Relaxed structures: Pm-3m MgAu(110) on P63/mmc Ti(0001)

5 cells of MgAu(110) on 10 of Ti(0001), with [1-12] along [5-4-10]; the film is strained by +4.4% and −4.8% in the plane and +0.9% along its normal. The learned potential PET-MAD placed the film on the substrate, for up to three pairs of terminations. DFT then relaxed up to 6 Å on each side of the interface, with the rest of the substrate held and the rest of the film rigid, and the same atoms of each slab alone.

The interface (25 Au, 25 Mg and 50 Ti atoms), relaxed in r2SCAN+rVV10:
100
Lattice="-1.465 7.6124 0 -8.79 -5.0749 0 0 0 34.56" pbc="T T F"
Ti -7.334 -4.228 6.794
Ti -8.799 -1.69 6.794
Ti -5.869 -1.69 6.794
Ti -2.939 -1.69 6.794
Ti -7.334 0.847 6.794
Ti -4.404 0.847 6.794
Ti -1.474 0.847 6.794
Ti -5.869 3.385 6.794
Ti -2.939 3.385 6.794
Ti -1.474 5.922 6.794
Ti -8.79 -3.384 8.966
Ti -7.325 -0.847 8.966
Ti -4.395 -0.847 8.966
Ti -8.79 1.691 8.966
Ti -5.86 1.691 8.966
Ti -2.93 1.691 8.966
Ti -7.325 4.228 8.966
Ti -4.395 4.228 8.966
Ti -1.465 4.228 8.966
Ti -2.93 6.765 8.966
Ti -7.325 -4.229 11.325
Ti -8.79 -1.692 11.325
Ti -5.86 -1.692 11.325
Ti -2.93 -1.692 11.325
Ti -7.325 0.846 11.325
Ti -4.395 0.846 11.325
Ti -1.465 0.846 11.325
Ti -5.86 3.383 11.325
Ti -2.93 3.383 11.325
Ti -1.465 5.921 11.325
Ti -8.79 -3.399 13.622
Ti -7.293 -0.785 13.642
Ti -2.962 1.708 13.604
Ti -2.925 6.724 13.636
Ti -5.927 -3.369 13.692
Ti -4.333 -0.874 13.708
Ti -8.79 1.691 13.664
Ti -5.893 1.703 13.677
Ti -4.405 4.233 13.718
Ti -1.5 4.184 13.679
Ti -8.697 -1.707 15.817
Ti -1.516 0.81 15.795
Ti -7.452 -4.234 15.925
Ti -5.841 -1.633 15.882
Ti -7.367 0.859 15.924
Ti -4.417 0.885 15.855
Ti -2.967 3.272 15.946
Ti -5.947 3.444 15.891
Ti -1.431 5.848 15.861
Ti -4.274 5.926 15.978
Au -0.801 2.176 18.055
Au -4.099 -2.204 18.23
Au -5.827 0.105 18.189
Au -7.706 2.34 18.187
Au -2.602 4.64 18.206
Mg -1.733 7.19 18.447
Mg -6.792 -2.644 18.459
Mg -8.642 -0.269 18.489
Mg -3.072 0.54 18.457
Mg -4.955 2.826 18.513
Mg -4.783 -0.802 20.748
Mg -7.041 1.284 20.749
Mg -1.564 2.861 20.657
Au -6.638 4.037 20.653
Mg -3.9 4.884 20.724
Au -7.594 -1.466 20.795
Au -1.829 0.085 20.815
Au -1.163 5.622 20.791
Mg -7.887 -4.241 20.857
Au -4.251 1.931 20.877
Au -9.022 -3.166 23.12
Mg -6.239 -2.405 23.12
Au -3.455 -1.644 23.12
Mg -8.583 -0.375 23.12
Au -5.799 0.386 23.12
Mg -3.016 1.147 23.12
Au -8.143 2.416 23.12
Mg -5.36 3.177 23.12
Au -2.576 3.938 23.12
Mg -2.137 6.73 23.12
Au -7.416 -1.392 25.449
Au -1.849 0.131 25.449
Au -9.76 0.638 25.449
Au -4.193 2.161 25.449
Au -6.537 4.191 25.449
Mg -7.852 -4.183 25.468
Mg -4.629 -0.63 25.468
Mg -6.973 1.4 25.468
Mg -1.406 2.922 25.468
Mg -3.75 4.952 25.468
Au -9.027 -3.172 27.731
Au -3.46 -1.65 27.731
Au -5.804 0.38 27.731
Au -8.148 2.41 27.731
Au -2.581 3.932 27.731
Mg -6.244 -2.408 27.81
Mg -8.588 -0.378 27.81
Mg -3.021 1.145 27.81
Mg -5.365 3.175 27.81
Mg -2.142 6.727 27.81

The strained slab of Pm-3m MgAu(110) alone (25 Au and 25 Mg atoms), relaxed in r2SCAN+rVV10:
50
Lattice="-1.465 7.6124 0 -8.79 -5.0749 0 0 0 22.4" pbc="T T F"
Mg -6.327 -2.49 6.511
Mg -8.666 -0.459 6.511
Mg -3.102 1.064 6.51
Mg -5.448 3.096 6.511
Mg -2.219 6.649 6.518
Au -9.105 -3.25 6.592
Au -3.536 -1.727 6.592
Au -5.878 0.298 6.59
Au -8.221 2.328 6.592
Au -2.671 3.854 6.594
Mg -7.934 -4.265 8.857
Au -7.501 -1.478 8.876
Mg -4.71 -0.713 8.857
Au -1.935 0.05 8.877
Au -9.841 0.553 8.873
Mg -7.053 1.315 8.855
Au -4.28 2.073 8.873
Mg -1.485 2.843 8.854
Au -6.625 4.103 8.874
Mg -3.831 4.873 8.859
Au -9.024 -3.156 11.2
Mg -6.24 -2.395 11.2
Au -3.457 -1.634 11.2
Mg -8.584 -0.365 11.2
Au -5.801 0.396 11.2
Mg -3.017 1.157 11.2
Au -8.145 2.426 11.2
Mg -5.361 3.187 11.2
Au -2.578 3.949 11.2
Mg -2.138 6.74 11.2
Mg -7.853 -4.173 13.547
Au -7.417 -1.382 13.528
Mg -4.63 -0.62 13.547
Au -1.851 0.141 13.528
Au -9.761 0.648 13.528
Mg -6.974 1.41 13.547
Au -4.194 2.171 13.528
Mg -1.407 2.932 13.547
Au -6.538 4.201 13.528
Mg -3.751 4.962 13.547
Au -9.028 -3.162 15.81
Au -3.461 -1.64 15.81
Au -5.805 0.39 15.81
Au -8.149 2.42 15.81
Au -2.582 3.943 15.81
Mg -6.245 -2.398 15.89
Mg -8.589 -0.368 15.89
Mg -3.022 1.155 15.89
Mg -5.366 3.185 15.89
Mg -2.143 6.737 15.89
